Relaxed structures: I4/mmm Ba2SnO4(001) on Pnma Sb2Se3(101)

4 cells of Ba2SnO4(001) on 1 of Sb2Se3(101), with [010] along [010]; the film is strained by +0.8% and −3.7% in the plane and +1.2% along its normal. The learned potential PET-MAD placed the film on the substrate, for up to three pairs of terminations. DFT then relaxed up to 6 Å on each side of the interface, with the rest of the substrate held and the rest of the film rigid, and the same atoms of each slab alone.

The interface (24 Ba, 48 O, 24 Sb, 36 Se and 12 Sn atoms), relaxed in r2SCAN+rVV10:
144
Lattice="3.9915 0 0 0 16.7098 0 0 0 60.48" pbc="T T F"
Se 2.996 14.915 7.458
Se 0.998 11.791 8.717
Sb 1.002 14.415 9.116
Se 0.988 8.284 9.155
Sb 2.983 6.592 9.616
Sb 2.994 11.035 10.543
Se 0.995 4.117 10.579
Sb 2.987 1.997 11.194
Se 2.996 13.41 11.554
Se 0.995 0.184 11.918
Se 2.987 6.963 12.213
Se 1.001 10.396 12.728
Sb 0.987 5.099 12.958
Se 2.994 2.97 13.589
Sb 0.998 12.845 13.605
Sb 0.998 0.626 14.569
Se 2.994 15.548 14.732
Sb 2.994 9.497 15.07
Se 2.994 12.143 15.447
Se 2.994 6.311 15.642
Se 0.998 9.389 16.862
Se 0.998 3.556 17.057
Sb 0.998 6.202 17.434
Se 0.998 0.151 17.772
Sb 2.994 15.073 17.935
Sb 2.994 2.855 18.899
Se 0.998 12.729 18.915
Sb 2.994 10.597 19.53
Se 2.994 5.293 19.806
Se 0.998 8.777 20.287
Se 2.994 15.53 20.568
Se 0.998 2.304 21.049
Sb 0.998 13.71 21.325
Se 2.994 11.578 21.94
Sb 0.998 4.742 21.956
Sb 0.998 9.234 22.92
Se 2.994 7.446 23.083
Sb 2.994 1.395 23.421
Se 2.994 4.041 23.798
Se 2.994 14.918 23.993
Se 0.998 1.286 25.213
Se 0.998 12.164 25.408
Sb 0.998 14.809 25.785
Se 0.998 8.759 26.123
Sb 2.994 6.971 26.286
Sb 2.994 11.462 27.25
Se 1.064 4.421 27.417
Sb 3.061 2.356 28.112
Se 2.981 13.882 28.199
Se 3.048 7.305 28.949
Se 1.079 0.509 28.962
Se 0.974 10.87 29.232
Sb 1.063 5.5 29.763
Sb 0.911 13.194 30.365
Se 3.059 3.41 30.472
Sb 2.993 9.721 31.395
Sb 1.133 0.89 31.562
Se 3.122 15.875 31.938
Se 2.968 12.284 32.142
Se 0.994 9.116 33.027
O 2.35 0.9 35.428
O 2.371 5.038 35.494
O 2.436 9.202 35.496
O 2.367 13.407 35.478
Ba 0.357 15.471 35.514
Ba 0.367 2.966 35.553
Ba 0.359 7.082 35.598
Ba 0.377 11.342 35.552
O 0.363 0.871 37.502
Sn 2.359 0.867 37.501
O 2.365 2.949 37.524
Sn 2.386 9.223 37.548
O 2.376 11.315 37.529
O 0.373 13.416 37.544
Sn 2.369 13.409 37.53
O 2.367 15.499 37.494
O 0.373 5.026 37.561
Sn 2.368 5.033 37.552
O 2.372 7.125 37.557
O 0.392 9.218 37.558
Ba 0.37 2.939 39.513
Ba 0.381 7.132 39.524
Ba 0.381 11.32 39.512
Ba 0.371 15.499 39.5
O 2.361 0.861 39.598
O 2.37 5.029 39.633
O 2.386 9.229 39.63
O 2.37 13.417 39.616
O 0.377 2.957 42.155
O 0.377 7.134 42.155
O 0.377 11.312 42.155
O 0.377 15.489 42.155
Ba 2.372 0.868 42.266
Ba 2.372 5.046 42.266
Ba 2.372 9.223 42.266
Ba 2.372 13.4 42.266
O 0.376 0.868 44.245
Sn 0.377 2.957 44.245
O 2.373 2.957 44.245
O 0.376 5.046 44.245
Sn 0.377 7.134 44.245
O 2.373 7.135 44.245
O 0.376 9.223 44.245
Sn 0.377 11.312 44.245
O 2.373 11.312 44.245
O 0.376 13.401 44.245
Sn 0.377 15.489 44.245
O 2.373 15.489 44.245
Ba 2.372 0.868 46.224
Ba 2.372 5.045 46.224
Ba 2.372 9.223 46.224
Ba 2.372 13.4 46.224
O 0.376 2.957 46.335
O 0.376 7.134 46.335
O 0.376 11.312 46.335
O 0.376 15.489 46.335
O 2.371 0.873 48.865
O 2.371 5.05 48.865
O 2.371 9.228 48.865
O 2.371 13.405 48.865
Ba 0.373 2.956 48.978
Ba 0.373 7.134 48.978
Ba 0.373 11.311 48.978
Ba 0.373 15.489 48.978
O 0.375 0.868 50.943
O 0.375 5.045 50.943
O 0.375 9.222 50.943
O 0.375 13.4 50.943
Sn 2.371 0.869 50.954
O 2.371 2.958 50.961
Sn 2.371 5.047 50.954
O 2.371 7.135 50.961
Sn 2.371 9.224 50.954
O 2.371 11.313 50.961
Sn 2.371 13.402 50.954
O 2.371 15.49 50.961
Ba 0.377 2.957 52.931
Ba 0.377 7.134 52.931
Ba 0.377 11.312 52.931
Ba 0.377 15.489 52.931
O 2.369 0.871 53.009
O 2.369 5.048 53.009
O 2.369 9.226 53.009
O 2.369 13.403 53.009

The strained slab of I4/mmm Ba2SnO4(001) alone (24 Ba, 48 O and 12 Sn atoms), relaxed in r2SCAN+rVV10:
84
Lattice="3.9915 0 0 0 16.7098 0 0 0 30.72" pbc="T T F"
O 2.385 0.881 6.59
O 2.385 5.058 6.59
O 2.385 9.236 6.59
O 2.385 13.413 6.59
Ba 0.388 2.971 6.683
Ba 0.389 7.148 6.683
Ba 0.388 11.326 6.683
Ba 0.389 15.503 6.684
Sn 2.385 0.881 8.646
O 2.385 2.97 8.642
Sn 2.385 5.059 8.646
O 2.385 7.147 8.64
Sn 2.385 9.236 8.646
O 2.385 11.325 8.642
Sn 2.385 13.414 8.646
O 2.385 15.502 8.641
O 0.389 0.881 8.658
O 0.389 5.059 8.658
O 0.389 9.236 8.658
O 0.389 13.413 8.658
Ba 0.389 2.97 10.63
Ba 0.39 7.147 10.63
Ba 0.389 11.325 10.63
Ba 0.39 15.502 10.63
O 2.385 0.881 10.734
O 2.385 5.06 10.734
O 2.385 9.236 10.734
O 2.385 13.414 10.734
O 0.391 2.969 13.27
O 0.391 7.147 13.27
O 0.391 11.324 13.27
O 0.391 15.502 13.27
Ba 2.386 0.88 13.381
Ba 2.386 5.058 13.381
Ba 2.386 9.235 13.381
Ba 2.386 13.413 13.381
O 0.39 0.881 15.36
Sn 0.391 2.969 15.36
O 2.387 2.969 15.36
O 0.39 5.058 15.36
Sn 0.391 7.147 15.36
O 2.387 7.147 15.36
O 0.39 9.236 15.36
Sn 0.391 11.324 15.36
O 2.387 11.324 15.36
O 0.39 13.413 15.36
Sn 0.391 15.502 15.36
O 2.387 15.502 15.36
Ba 2.386 0.88 17.339
Ba 2.386 5.058 17.339
Ba 2.386 9.235 17.339
Ba 2.386 13.413 17.339
O 0.39 2.969 17.45
O 0.39 7.146 17.45
O 0.39 11.324 17.45
O 0.39 15.501 17.45
O 2.385 0.885 19.98
O 2.385 5.062 19.98
O 2.385 9.24 19.98
O 2.385 13.418 19.98
Ba 0.387 2.969 20.093
Ba 0.387 7.146 20.093
Ba 0.387 11.324 20.093
Ba 0.387 15.501 20.093
O 0.389 0.88 22.058
Sn 2.385 0.882 22.069
O 2.385 2.97 22.076
O 0.389 5.057 22.058
Sn 2.385 5.059 22.069
O 2.385 7.147 22.076
O 0.389 9.235 22.058
Sn 2.385 9.237 22.069
O 2.385 11.325 22.076
O 0.389 13.412 22.058
Sn 2.385 13.414 22.069
O 2.385 15.502 22.076
Ba 0.391 2.969 24.046
Ba 0.391 7.146 24.046
Ba 0.391 11.324 24.046
Ba 0.391 15.501 24.046
O 2.382 0.883 24.124
O 2.382 5.061 24.124
O 2.382 9.238 24.124
O 2.382 13.415 24.124
